Relaxed structures from a DFT study of one Ru atom on free-standing pristine monolayer 1H-MoS2, at 4% biaxial tension

They can include metastable forms and reference structures, such as a clean host or a free molecule. Learned potentials proposed many of the starting structures, and made any amorphous part.

A slab (Mo27RuS54), relaxed in r2SCAN+rVV10:
82
Lattice="14.8468 8.5718 0 -14.8468 8.5718 0 0 0 17" pbc="T T F"
S 1.657 0.958 6.402
S -6.603 3.81 6.394
S -3.302 3.807 6.401
S 0 3.808 6.4
S 3.301 3.811 6.393
S 6.603 3.813 6.393
S -11.55 6.67 6.4
S -8.249 6.666 6.388
S -4.95 6.668 6.388
S -1.651 6.661 6.394
S 1.648 6.668 6.388
S 4.947 6.667 6.388
S 8.248 6.67 6.4
S -9.897 9.527 6.393
S -6.601 9.524 6.388
S -3.3 9.521 6.394
S -0.002 9.521 6.394
S 3.299 9.524 6.388
S 6.595 9.527 6.394
S 9.888 9.529 6.402
S -4.947 12.381 6.4
S -1.651 12.371 6.402
S 1.646 12.381 6.4
S 4.943 12.385 6.393
S 11.567 6.679 6.454
S 13.196 9.501 6.454
S -0.022 15.251 6.454
Mo 0.034 1.914 7.93
Mo 3.307 1.91 7.919
Mo -8.251 4.765 7.909
Mo -4.954 4.769 7.911
Mo -1.651 4.762 7.918
Mo 1.653 4.77 7.911
Mo 4.95 4.765 7.909
Mo 8.247 4.762 7.918
Mo -13.173 7.645 7.929
Mo -9.891 7.619 7.91
Mo -6.6 7.619 7.906
Mo -3.302 7.616 7.909
Mo 0 7.617 7.909
Mo 3.298 7.62 7.906
Mo 6.589 7.619 7.91
Mo 9.872 7.645 7.929
Mo -8.246 10.477 7.909
Mo -4.955 10.469 7.91
Mo -1.651 10.466 7.919
Mo 1.653 10.47 7.91
Mo 4.945 10.477 7.909
Mo 8.238 10.482 7.919
Mo 11.512 10.486 7.93
Mo -3.291 13.299 7.929
Mo -0.011 13.299 7.929
Mo 3.298 13.334 7.918
Mo 13.196 7.62 7.979
S 1.671 0.965 9.45
S -6.606 3.819 9.43
S -3.313 3.827 9.436
S 0.011 3.827 9.436
S 3.305 3.819 9.43
S 6.596 3.809 9.428
S -11.528 6.669 9.435
S -8.245 6.668 9.427
S -4.953 6.671 9.428
S -1.651 6.669 9.429
S 1.652 6.671 9.427
S 4.943 6.668 9.427
S 8.226 6.669 9.435
S -9.888 9.525 9.43
S -6.602 9.52 9.427
S -3.305 9.515 9.43
S 0.004 9.515 9.43
S 3.3 9.52 9.427
S 6.586 9.525 9.43
S -4.959 12.362 9.435
S -1.651 12.357 9.45
S 1.657 12.362 9.435
S 4.949 12.381 9.429
S -1.651 1.046 9.519
S 11.464 6.619 9.519
S 9.875 9.537 9.45
S 0.083 15.19 9.521
Ru -1.65 16.189 10.612

A slab (Mo27RuS54), relaxed in r2SCAN+rVV10:
82
Lattice="14.8468 8.5718 0 -14.8468 8.5718 0 0 0 17" pbc="T T F"
S -6.582 3.8 6.394
S -3.289 3.803 6.403
S 3.327 3.803 6.402
S -8.234 6.658 6.394
S -4.933 6.656 6.394
S -1.632 6.653 6.4
S 1.67 6.653 6.4
S 4.971 6.656 6.394
S 8.272 6.658 6.394
S -9.88 9.515 6.4
S -6.579 9.512 6.388
S -3.28 9.514 6.389
S 0.019 9.507 6.394
S 3.318 9.513 6.389
S 6.617 9.512 6.389
S 9.918 9.515 6.4
S -8.227 12.372 6.394
S -4.931 12.369 6.389
S -1.63 12.367 6.394
S 1.668 12.367 6.394
S 4.969 12.369 6.389
S -3.278 15.227 6.4
S 0.019 15.217 6.402
S 3.316 15.227 6.4
S -1.61 0.953 6.454
S 1.647 0.953 6.454
S 0.019 3.774 6.454
Mo -3.305 1.919 7.93
Mo -4.939 4.756 7.92
Mo -1.665 4.759 7.93
Mo 1.703 4.759 7.93
Mo 4.977 4.756 7.92
Mo -9.879 7.608 7.918
Mo -6.581 7.61 7.91
Mo -3.284 7.615 7.911
Mo 0.019 7.607 7.918
Mo 3.322 7.615 7.911
Mo 6.619 7.61 7.91
Mo 9.917 7.608 7.918
Mo -11.504 10.491 7.929
Mo -8.221 10.465 7.911
Mo -4.93 10.465 7.907
Mo -1.632 10.462 7.91
Mo 1.67 10.462 7.91
Mo 4.968 10.465 7.907
Mo 8.259 10.465 7.911
Mo -6.576 13.323 7.91
Mo -3.285 13.315 7.911
Mo 0.019 13.312 7.92
Mo 3.323 13.315 7.911
Mo 6.614 13.323 7.91
Mo -1.621 16.145 7.929
Mo 1.659 16.145 7.929
Mo 0.019 1.893 7.98
S -8.228 6.655 9.429
S -4.936 6.665 9.431
S -1.643 6.672 9.436
S 1.681 6.672 9.436
S 4.974 6.665 9.431
S 8.266 6.655 9.429
S -9.858 9.514 9.435
S -6.575 9.513 9.428
S -3.283 9.517 9.428
S 0.019 9.514 9.43
S 3.321 9.517 9.428
S 6.613 9.513 9.428
S 9.896 9.514 9.436
S -8.218 12.371 9.431
S -4.932 12.365 9.428
S -1.635 12.36 9.431
S 1.674 12.36 9.431
S 4.97 12.365 9.428
S 8.256 12.371 9.431
S -3.289 15.208 9.436
S 3.327 15.208 9.436
S -3.302 3.81 9.451
S 3.34 3.81 9.45
S 0.019 3.894 9.521
S -13.095 9.465 9.52
S 13.133 9.464 9.521
S 0.019 15.202 9.451
Ru 0.019 1.893 10.611

A slab (Mo27RuS54, net moment 2 μB), relaxed in r2SCAN+rVV10:
82
Lattice="14.8468 8.5718 0 -14.8468 8.5718 0 0 0 17" pbc="T T F"
S 11.304 6.527 6.711
S -6.598 3.811 6.882
S 6.555 3.785 6.906
S -3.302 3.856 6.92
S 4.928 6.633 6.89
S 8.177 6.646 6.871
S -8.245 6.667 6.9
S -4.956 6.695 6.872
S -1.651 6.693 6.889
S 1.651 6.671 6.9
S -6.639 9.524 6.89
S -3.313 9.534 6.877
S 0.001 9.525 6.882
S 3.32 9.505 6.872
S 6.6 9.509 6.877
S 9.9 9.559 6.901
S -5.003 12.331 6.871
S -1.619 12.367 6.901
S 1.688 12.357 6.92
S 4.97 12.369 6.889
S -1.654 1.071 7.032
S 0.002 3.839 6.971
S 3.272 3.765 6.96
S -11.522 6.656 6.971
S -9.951 9.524 6.96
S 0.101 15.177 7.032
S 1.58 0.913 7.14
Mo 13.008 7.511 8.162
Mo 8.213 4.743 8.399
Mo -8.231 4.751 8.408
Mo -4.971 4.811 8.402
Mo -1.653 4.838 8.445
Mo 4.932 4.752 8.439
Mo -6.597 7.628 8.406
Mo -3.308 7.644 8.398
Mo -0.002 7.641 8.408
Mo 3.307 7.618 8.406
Mo 6.569 7.604 8.4
Mo 9.831 7.607 8.365
Mo 1.68 10.435 8.402
Mo -8.266 10.468 8.439
Mo -4.978 10.46 8.4
Mo -1.659 10.47 8.402
Mo 4.965 10.457 8.398
Mo 8.238 10.473 8.402
Mo -3.344 13.283 8.365
Mo 3.363 13.294 8.445
Mo 3.285 1.897 8.527
Mo -3.353 2.002 8.485
Mo 1.656 4.808 8.457
Mo -9.855 7.603 8.457
Mo 0.057 13.24 8.485
Mo -0.037 2.095 8.655
Mo 1.796 16.065 8.655
S 11.504 6.642 9.809
Ru 14.161 8.176 9.849
S -6.596 3.808 9.922
S 6.592 3.806 9.946
S -8.194 6.646 9.942
S -4.954 6.702 9.922
S -1.664 6.739 9.939
S 1.658 6.726 9.942
S 4.94 6.666 9.937
S 8.215 6.655 9.906
S -6.604 9.518 9.937
S -3.315 9.532 9.919
S -0.001 9.529 9.922
S 3.327 9.503 9.922
S 6.597 9.508 9.919
S 9.859 9.508 9.923
S 5.003 12.334 9.939
S -4.977 12.36 9.906
S -1.684 12.357 9.923
S 3.302 3.839 9.992
S -3.364 3.942 9.952
S 0.02 4.034 10.039
S -11.344 6.573 10.039
S -9.872 9.513 9.992
S 1.732 12.26 9.952
S 1.657 0.957 10.115
S -1.734 1.562 10.289
S 0.485 14.862 10.289

A slab (Mo27RuS54, net moment 2 μB), relaxed in r2SCAN+rVV10:
82
Lattice="14.8468 8.5718 0 -14.8468 8.5718 0 0 0 17" pbc="T T F"
S -3.253 3.975 6.925
S 7.953 6.501 6.907
S -11.32 6.574 6.939
S 11.176 6.553 6.937
S -1.58 1.151 6.957
S 3.28 3.798 6.978
S 0.047 3.91 6.962
S -8.141 6.61 6.975
S 4.847 6.64 6.974
S -4.903 6.694 6.978
S -1.617 6.746 6.974
S 1.635 6.718 6.974
S 10.007 9.416 7.04
S -13.106 9.504 7.013
S -9.867 9.467 6.979
S -6.594 9.487 6.974
S 3.32 9.535 6.978
S 6.625 9.489 6.985
S -3.277 9.56 6.983
S 0.014 9.588 6.982
S -8.343 12.287 6.971
S -5.034 12.316 6.99
S 5.043 12.329 6.975
S 8.321 12.323 6.984
S 1.723 12.381 6.989
S -1.652 12.459 6.998
S 0.307 15.221 6.958
Mo 0.068 2.061 8.501
Mo -3.236 2.205 8.5
Mo -8.159 4.71 8.5
Mo 4.892 4.728 8.501
Mo -4.902 4.796 8.501
Mo 1.661 4.817 8.501
Mo -1.608 4.86 8.501
Mo 9.46 7.342 8.5
Mo -12.872 7.489 8.501
Mo -9.772 7.552 8.501
Mo -6.545 7.602 8.5
Mo 3.263 7.637 8.5
Mo 6.477 7.559 8.5
Mo -3.264 7.662 8.501
Mo 0.01 7.686 8.501
Mo 11.843 8.217 8.5
Mo -8.257 10.411 8.5
Mo -4.971 10.441 8.5
Mo 4.992 10.447 8.5
Mo 8.293 10.42 8.5
Mo -11.496 10.464 8.501
Mo -1.634 10.538 8.5
Mo 1.689 10.493 8.501
Mo -6.752 13.236 8.5
Mo -3.402 13.282 8.5
Mo 3.43 13.292 8.501
Mo 0.089 13.356 8.501
Ru -0.691 16.587 8.501
S -1.58 1.151 10.044
S 3.28 3.798 10.023
S 0.047 3.911 10.039
S -8.14 6.61 10.026
S 4.847 6.64 10.027
S -4.903 6.694 10.023
S -1.617 6.746 10.028
S 1.635 6.718 10.027
S 10.006 9.416 9.96
S -13.106 9.504 9.988
S -9.867 9.467 10.022
S -6.593 9.487 10.027
S 3.32 9.535 10.023
S 6.625 9.489 10.015
S -3.277 9.56 10.017
S 0.014 9.588 10.019
S -8.342 12.287 10.029
S -5.035 12.316 10.01
S 5.043 12.329 10.026
S 8.321 12.323 10.016
S 1.723 12.381 10.012
S -1.652 12.459 10.002
S 0.307 15.221 10.044
S -3.254 3.974 10.076
S 7.954 6.501 10.093
S -11.319 6.574 10.063
S 11.175 6.553 10.062

A slab (Mo27RuS54, net moment 2 μB), relaxed in r2SCAN+rVV10:
82
Lattice="14.8468 8.5718 0 -14.8468 8.5718 0 0 0 17" pbc="T T F"
S 9.654 9.384 6.711
S -6.597 3.844 6.901
S 6.558 3.809 6.89
S 4.906 6.643 6.906
S 8.194 6.616 6.871
S -11.526 6.654 6.889
S -8.248 6.668 6.882
S -4.952 6.713 6.92
S -9.894 9.525 6.9
S -3.3 9.55 6.889
S 0.002 9.528 6.9
S 3.278 9.491 6.89
S 6.527 9.504 6.871
S -6.606 9.553 6.872
S -4.962 12.391 6.877
S -1.649 12.382 6.882
S 1.67 12.362 6.872
S 4.95 12.366 6.877
S -3.269 15.224 6.901
S 0.038 15.214 6.92
S 3.246 3.809 6.96
S -3.303 3.928 7.032
S 1.622 6.622 6.96
S -1.647 6.696 6.971
S -13.171 9.513 6.971
S 13.298 9.462 7.032
S -0.069 3.77 7.14
Mo 11.359 10.368 8.162
Mo 8.219 4.745 8.4
Mo 4.931 4.753 8.439
Mo -9.88 7.608 8.408
Mo 3.282 7.609 8.439
Mo 6.563 7.6 8.398
Mo 9.853 7.568 8.364
Mo -6.62 7.668 8.402
Mo -3.303 7.696 8.445
Mo -8.246 10.485 8.405
Mo -4.958 10.502 8.397
Mo -1.651 10.499 8.408
Mo 1.657 10.475 8.405
Mo 4.919 10.461 8.4
Mo 8.181 10.464 8.365
Mo -3.308 13.328 8.402
Mo 0.031 13.292 8.402
Mo 3.316 13.315 8.398
Mo 6.588 13.33 8.402
Mo 1.713 16.151 8.445
Mo 1.636 4.755 8.528
Mo -5.003 4.86 8.485
Mo 0.007 7.666 8.457
Mo -11.505 10.46 8.457
Mo -1.592 16.097 8.485
Mo 0.146 1.779 8.655
Mo -1.686 4.953 8.655
Ru -2.336 2.462 9.849
S 9.854 9.499 9.808
S 8.22 6.645 9.906
S -8.245 6.665 9.921
S 4.942 6.663 9.946
S -9.843 9.503 9.942
S 3.29 9.524 9.936
S 6.565 9.512 9.906
S -6.604 9.56 9.922
S -3.314 9.596 9.939
S 0.009 9.583 9.942
S -8.254 12.375 9.936
S -4.964 12.389 9.919
S -1.65 12.386 9.921
S 1.677 12.36 9.922
S 4.948 12.365 9.919
S 8.209 12.365 9.923
S -3.334 15.214 9.923
S 3.354 15.191 9.939
S 3.325 3.799 9.992
S 1.653 6.696 9.992
S -5.014 6.8 9.952
S -1.63 6.891 10.039
S -12.994 9.43 10.039
S 0.082 15.117 9.952
S 0.007 3.814 10.116
S -3.384 4.419 10.289
S 13.682 9.147 10.289

A slab (Mo27RuS54, net moment 2 μB), relaxed in r2SCAN+rVV10:
82
Lattice="14.8468 8.5718 0 -14.8468 8.5718 0 0 0 17" pbc="T T F"
S 0.082 4.419 6.711
S 12.71 9.147 6.711
S -3.309 3.814 6.884
S -4.954 6.696 7.007
S 1.712 6.8 7.048
S -1.672 6.891 6.961
S 9.693 9.43 6.961
S 8.22 12.371 7.007
S -3.383 15.117 7.048
S 3.336 3.793 7.077
S 8.192 6.619 7.061
S -8.243 6.664 7.054
S 4.944 6.665 7.078
S -9.866 9.512 7.094
S -6.592 9.524 7.064
S 6.542 9.503 7.058
S -3.31 9.583 7.058
S 0.013 9.596 7.061
S 3.303 9.56 7.078
S -8.249 12.365 7.081
S -4.979 12.36 7.078
S -1.651 12.386 7.078
S 1.663 12.39 7.081
S 4.952 12.375 7.064
S 0.033 15.214 7.077
S 3.325 15.217 7.094
Ru -0.966 2.462 7.151
S -13.156 9.5 7.192
Mo -1.615 4.953 8.345
Mo 11.399 10.351 8.345
Mo -4.937 4.755 8.472
Mo 1.701 4.86 8.515
Mo -3.308 7.666 8.543
Mo 8.203 10.46 8.543
Mo -1.709 16.097 8.515
Mo -8.232 4.753 8.561
Mo 4.957 4.758 8.598
Mo -9.865 7.6 8.602
Mo -6.584 7.609 8.561
Mo 6.579 7.608 8.592
Mo 9.832 7.579 8.555
Mo 0.001 7.696 8.555
Mo 3.319 7.668 8.598
Mo -11.482 10.464 8.636
Mo -8.221 10.461 8.6
Mo -4.959 10.476 8.594
Mo -1.65 10.499 8.592
Mo 1.657 10.502 8.602
Mo 4.945 10.485 8.594
Mo -6.617 13.315 8.602
Mo -3.332 13.292 8.599
Mo 0.007 13.328 8.598
Mo 3.326 13.317 8.6
Mo 1.692 16.14 8.636
Mo 0.186 1.797 8.838
S -3.232 3.77 9.86
S -6.548 3.809 10.04
S 0.002 3.929 9.968
S -4.923 6.622 10.04
S -1.654 6.696 10.029
S 9.87 9.513 10.029
S 13.095 9.462 9.968
S 3.295 3.845 10.099
S -8.207 6.643 10.094
S 11.507 6.642 10.08
S 1.65 6.714 10.079
S 4.947 6.669 10.118
S 8.225 6.654 10.111
S -9.828 9.504 10.129
S -6.58 9.491 10.11
S -3.303 9.528 10.1
S 6.593 9.525 10.1
S -0.001 9.55 10.111
S 3.304 9.553 10.128
S -8.251 12.366 10.123
S -4.972 12.362 10.128
S -1.653 12.382 10.118
S 1.661 12.391 10.123
S 4.987 12.381 10.11
S -0.033 15.224 10.1
S 3.351 15.188 10.129
S -12.955 9.384 10.289

A slab (Mo27RuS54, net moment 2 μB), relaxed in r2SCAN+rVV10:
82
Lattice="14.8468 8.5718 0 -14.8468 8.5718 0 0 0 17" pbc="T T F"
S 1.601 6.832 6.925
S -12.829 9.41 6.938
S -9.606 9.359 6.907
S 9.668 9.431 6.938
S 3.188 3.701 7.04
S -3.391 3.789 7.012
S -0.073 4.008 6.956
S -8.156 6.573 6.971
S 4.874 6.609 6.984
S 8.152 6.614 6.975
S -4.932 6.655 6.977
S 11.472 6.666 6.989
S -1.699 6.768 6.961
S -6.499 9.497 6.974
S 6.488 9.467 6.974
S 12.888 9.507 6.957
S -3.287 9.575 6.974
S -0.035 9.604 6.973
S 3.251 9.551 6.977
S -8.278 12.346 6.985
S 4.942 12.344 6.974
S 8.216 12.324 6.978
S -4.973 12.392 6.977
S -1.667 12.445 6.981
S 1.625 12.418 6.983
S 3.383 15.174 6.99
S 0 15.316 6.998
Ru -0.962 2.301 8.5
Mo 1.351 2.503 8.5
Mo -5.002 4.749 8.5
Mo 4.901 4.706 8.5
Mo -1.72 4.919 8.5
Mo 1.584 5.063 8.5
Mo -9.747 7.522 8.5
Mo -13.097 7.567 8.5
Mo -6.544 7.585 8.5
Mo 6.507 7.567 8.5
Mo 9.765 7.577 8.5
Mo 13.106 7.642 8.5
Mo -3.313 7.675 8.5
Mo -0.044 7.717 8.5
Mo 3.25 7.653 8.5
Mo -11.113 10.199 8.5
Mo 11.22 10.346 8.5
Mo -8.129 10.416 8.5
Mo 8.121 10.41 8.5
Mo -4.915 10.495 8.5
Mo -1.662 10.543 8.5
Mo 1.612 10.519 8.5
Mo 4.893 10.459 8.5
Mo -6.645 13.304 8.5
Mo 3.319 13.299 8.5
Mo 6.605 13.268 8.5
Mo -3.341 13.351 8.5
Mo -0.018 13.395 8.5
S 3.188 3.701 9.96
S -3.391 3.789 9.988
S -0.073 4.008 10.044
S -8.156 6.573 10.029
S 4.874 6.609 10.016
S 8.152 6.614 10.025
S -4.932 6.655 10.023
S 11.472 6.666 10.011
S -1.699 6.768 10.039
S -6.499 9.497 10.026
S 6.488 9.467 10.026
S 12.888 9.507 10.043
S -3.287 9.575 10.026
S -0.035 9.604 10.027
S 3.251 9.552 10.023
S -8.278 12.346 10.015
S 4.942 12.344 10.026
S 8.216 12.324 10.021
S -4.973 12.392 10.022
S -1.667 12.445 10.019
S 1.625 12.418 10.017
S 3.383 15.174 10.01
S 0 15.316 10.002
S 1.601 6.832 10.075
S -12.829 9.41 10.062
S -9.606 9.359 10.093
S 9.668 9.431 10.062

A slab (Mo27RuS54, net moment 2 μB), relaxed in r2SCAN+rVV10:
82
Lattice="14.8468 8.5718 0 -14.8468 8.5718 0 0 0 17" pbc="T T F"
S -1.65 6.969 6.894
S -12.94 9.375 6.898
S 9.623 9.365 6.889
S -1.665 0.964 7.032
S -3.298 3.792 7.031
S -0.008 3.808 7.028
S 3.307 3.79 6.985
S -8.194 6.64 6.983
S 4.896 6.636 6.979
S 8.149 6.599 6.974
S -4.921 6.699 6.993
S 1.637 6.682 6.985
S 11.516 6.677 6.993
S -9.803 9.485 6.978
S -6.566 9.532 6.978
S 3.264 9.523 6.976
S 6.488 9.471 6.972
S -3.309 9.646 6.972
S 0.013 9.627 6.977
S 4.967 12.348 6.977
S 8.239 12.346 6.993
S -8.266 12.352 6.977
S -4.968 12.416 6.978
S -1.646 12.443 6.982
S 1.671 12.407 6.977
S 0.039 15.248 6.992
S 3.397 15.171 6.973
Mo 0.457 1.631 8.504
Ru -1.657 2.857 8.501
Mo 4.935 4.732 8.501
Mo 8.202 4.734 8.501
Mo -4.983 4.784 8.5
Mo 1.685 4.782 8.501
Mo -1.659 5.302 8.5
Mo -13.058 7.558 8.502
Mo -9.826 7.578 8.501
Mo -6.564 7.632 8.501
Mo 3.267 7.621 8.501
Mo 6.518 7.573 8.501
Mo 9.762 7.554 8.501
Mo 0.003 7.741 8.501
Mo -3.281 7.776 8.5
Mo 11.061 10.196 8.5
Mo -11.442 10.418 8.502
Mo 8.122 10.387 8.5
Mo -8.206 10.46 8.501
Mo -4.952 10.534 8.501
Mo 1.656 10.523 8.5
Mo 4.9 10.45 8.5
Mo -1.65 10.562 8.501
Mo 3.345 13.303 8.501
Mo 6.609 13.302 8.5
Mo -3.32 13.361 8.501
Mo 0.028 13.359 8.501
Mo -1.647 16.154 8.502
S -1.666 0.964 9.97
S -3.297 3.794 9.969
S -0.005 3.804 9.975
S 3.307 3.79 10.018
S -8.194 6.639 10.019
S 4.896 6.636 10.023
S 8.149 6.599 10.028
S -4.921 6.699 10.008
S 1.636 6.682 10.017
S 11.515 6.677 10.009
S -9.802 9.485 10.025
S -6.566 9.532 10.024
S 3.264 9.523 10.025
S 6.489 9.471 10.028
S -3.309 9.646 10.029
S 0.013 9.628 10.024
S 4.967 12.348 10.023
S 8.239 12.346 10.007
S -8.266 12.352 10.026
S -4.968 12.416 10.024
S -1.646 12.443 10.019
S 1.671 12.406 10.024
S 0.039 15.247 10.01
S 3.397 15.17 10.029
S -1.65 6.969 10.107
S -12.938 9.374 10.107
S 9.623 9.365 10.111

A slab (Mo27RuS54, net moment 2 μB), relaxed in r2SCAN+rVV10:
82
Lattice="14.8468 8.5718 0 -14.8468 8.5718 0 0 0 17" pbc="T T F"
S -1.651 6.948 6.711
S 3.339 3.788 6.92
S -4.979 6.647 6.9
S 1.677 6.647 6.9
S -8.25 6.665 6.882
S 4.948 6.665 6.882
S 8.245 6.663 6.899
S -9.877 9.511 6.889
S -6.585 9.53 6.876
S 3.284 9.53 6.876
S 6.575 9.511 6.889
S -3.318 9.596 6.87
S 0.016 9.596 6.87
S -8.222 12.372 6.871
S -4.931 12.416 6.89
S -1.651 12.43 6.905
S 1.63 12.416 6.89
S 4.92 12.372 6.871
S 8.206 12.36 6.92
S 3.3 15.235 6.9
S -3.404 3.753 7.032
S 0.103 3.753 7.032
S 11.571 6.712 6.96
S -13.175 9.507 6.971
S 9.873 9.506 6.971
S -0.026 15.284 6.96
S -1.651 1.031 7.14
Mo -1.651 4.979 8.163
Mo 5 4.756 8.401
Mo -9.879 7.609 8.407
Mo -6.601 7.629 8.402
Mo 3.3 7.629 8.401
Mo 6.578 7.609 8.408
Mo -3.323 7.683 8.364
Mo 0.021 7.683 8.365
Mo -11.481 10.441 8.445
Mo 8.18 10.441 8.445
Mo -8.224 10.471 8.397
Mo -4.951 10.509 8.4
Mo -1.651 10.516 8.398
Mo 1.649 10.509 8.399
Mo 4.922 10.471 8.397
Mo -6.595 13.327 8.405
Mo 3.293 13.327 8.405
Mo 6.545 13.327 8.401
Mo -3.3 13.353 8.438
Mo -0.002 13.353 8.438
Mo -5.061 4.759 8.485
Mo 1.759 4.759 8.484
Mo 9.86 7.59 8.456
Mo 13.196 7.634 8.527
Mo 1.685 16.161 8.457
Mo 0.182 1.84 8.655
Mo 11.363 10.412 8.655
Ru -1.651 3.648 9.849
S -1.651 6.717 9.808
S 8.201 6.629 9.941
S -8.245 6.664 9.921
S -4.955 6.709 9.922
S 1.653 6.708 9.922
S 4.944 6.664 9.921
S -9.83 9.5 9.939
S -6.586 9.533 9.918
S 3.284 9.533 9.918
S 6.528 9.5 9.939
S -3.306 9.559 9.906
S 0.005 9.559 9.906
S -8.217 12.368 9.922
S -4.954 12.389 9.936
S -1.651 12.389 9.945
S 1.652 12.389 9.936
S 4.915 12.368 9.922
S 3.345 15.201 9.941
S 3.445 3.799 9.952
S -13.014 9.394 10.039
S 9.713 9.394 10.039
S 8.1 12.37 9.952
S -3.324 15.221 9.992
S 0.022 15.221 9.992
S 13.196 9.514 10.115
S -3.87 3.577 10.289
S 0.568 3.577 10.289

A slab (Mo27RuS54), relaxed in r2SCAN+rVV10:
82
Lattice="14.8468 8.5718 0 -14.8468 8.5718 0 0 0 17" pbc="T T F"
S -6.607 3.814 6.54
S 6.605 3.814 6.539
S -8.257 6.67 6.55
S -4.954 6.671 6.536
S -1.65 6.658 6.549
S 1.647 6.659 6.549
S 4.951 6.672 6.536
S 8.255 6.671 6.549
S -6.594 9.525 6.535
S -3.303 9.519 6.535
S -0.001 9.516 6.539
S 3.3 9.519 6.536
S 6.592 9.526 6.536
S -4.944 12.386 6.548
S -3.299 3.825 6.553
S -0.001 3.789 6.606
S 3.297 3.825 6.551
S -11.568 6.679 6.608
S 11.564 6.677 6.604
S -9.886 9.515 6.551
S 9.884 9.516 6.552
S -1.665 12.375 6.551
S 1.663 12.375 6.552
S 4.941 12.387 6.55
S -1.632 0.942 6.652
S 1.63 0.941 6.652
S 0 15.26 6.652
Mo -3.347 1.931 8.068
Mo 3.345 1.931 8.066
Mo -8.25 4.762 8.064
Mo -4.96 4.774 8.06
Mo -1.658 4.776 8.089
Mo 1.656 4.776 8.088
Mo 4.958 4.775 8.059
Mo 8.248 4.762 8.062
Mo -9.883 7.62 8.089
Mo -6.598 7.622 8.058
Mo -3.304 7.62 8.058
Mo -0.001 7.619 8.063
Mo 3.301 7.619 8.058
Mo 6.596 7.622 8.058
Mo 9.881 7.619 8.088
Mo -8.234 10.48 8.059
Mo -4.949 10.474 8.057
Mo -1.656 10.461 8.059
Mo 1.654 10.462 8.06
Mo 4.947 10.474 8.059
Mo 8.231 10.479 8.06
Mo -3.309 13.32 8.087
Mo -0.001 13.28 8.067
Mo 3.306 13.321 8.09
Mo 0 1.927 8.175
Mo -13.182 7.61 8.176
Mo 13.176 7.607 8.173
S -6.606 3.813 9.579
S -3.333 3.839 9.591
S 3.332 3.839 9.59
S 6.604 3.814 9.577
S -0.001 3.86 9.631
S -11.507 6.643 9.631
S 11.503 6.641 9.63
S -8.231 6.662 9.589
S -4.955 6.675 9.577
S -1.656 6.685 9.588
S 1.653 6.685 9.588
S 4.952 6.675 9.577
S 8.229 6.662 9.588
S -9.857 9.539 9.59
S -6.591 9.525 9.576
S -3.305 9.517 9.576
S -0.001 9.517 9.578
S 3.302 9.516 9.577
S 6.589 9.524 9.578
S 9.855 9.538 9.591
S -1.66 12.338 9.59
S 1.657 12.338 9.591
S -4.963 12.368 9.587
S 4.961 12.368 9.589
S 1.808 1.047 9.73
S 13.042 9.611 9.724
S -0.004 15.057 9.727
Ru -14.844 8.571 10.465

A slab (Mo27RuS54), relaxed in r2SCAN+rVV10:
82
Lattice="14.8468 8.5718 0 -14.8468 8.5718 0 0 0 17" pbc="T T F"
S -8.251 6.663 6.538
S 4.961 6.663 6.539
S 8.26 6.664 6.549
S -9.902 9.52 6.548
S -6.598 9.521 6.535
S -3.293 9.508 6.548
S 0.004 9.508 6.548
S 3.308 9.52 6.535
S 6.612 9.519 6.549
S -8.238 12.374 6.536
S -4.946 12.368 6.535
S -1.645 12.365 6.539
S 1.657 12.368 6.535
S 4.948 12.374 6.535
S 3.297 15.236 6.548
S 1.635 0.955 6.606
S 3.316 3.793 6.552
S -1.645 6.637 6.605
S -4.943 6.674 6.55
S 1.653 6.674 6.551
S 9.922 9.527 6.606
S 8.241 12.364 6.551
S -3.309 15.224 6.551
S 0.019 15.224 6.551
S -1.645 0.965 6.652
S -3.276 3.79 6.651
S -0.013 3.791 6.651
Mo -4.99 4.781 8.066
Mo 1.7 4.781 8.067
Mo 4.969 4.757 8.059
Mo -9.894 7.612 8.062
Mo -6.604 7.623 8.058
Mo -3.302 7.625 8.087
Mo 0.012 7.625 8.088
Mo 3.314 7.623 8.059
Mo 6.604 7.612 8.063
Mo 9.895 7.598 8.088
Mo -11.528 10.468 8.088
Mo -8.242 10.471 8.057
Mo -4.947 10.469 8.057
Mo -1.645 10.467 8.062
Mo 1.658 10.469 8.057
Mo 4.952 10.471 8.057
Mo 8.238 10.468 8.088
Mo -6.592 13.323 8.058
Mo -3.3 13.311 8.059
Mo 0.01 13.311 8.058
Mo 3.303 13.323 8.057
Mo 6.588 13.329 8.058
Mo -1.644 16.129 8.066
Mo 1.662 16.169 8.088
Mo 0.022 1.887 8.174
Mo -1.645 4.775 8.173
Mo 11.535 10.458 8.174
S 3.345 3.816 9.59
S 8.24 6.645 9.588
S -8.25 6.663 9.576
S -4.977 6.688 9.589
S -1.645 6.707 9.629
S 1.687 6.688 9.59
S 4.96 6.663 9.577
S -13.151 9.492 9.63
S -9.875 9.511 9.588
S -6.599 9.524 9.576
S -3.3 9.534 9.587
S 0.01 9.534 9.588
S 3.309 9.524 9.576
S 6.585 9.512 9.588
S 9.86 9.492 9.63
S -8.235 12.373 9.577
S -4.948 12.365 9.576
S -1.645 12.366 9.577
S 1.659 12.365 9.576
S 4.945 12.374 9.576
S 8.212 12.388 9.589
S -3.303 15.187 9.59
S 0.013 15.187 9.589
S 3.317 15.217 9.587
S -3.449 3.892 9.725
S 0.159 3.892 9.725
S 13.202 9.333 9.728
Ru -1.646 2.846 10.465
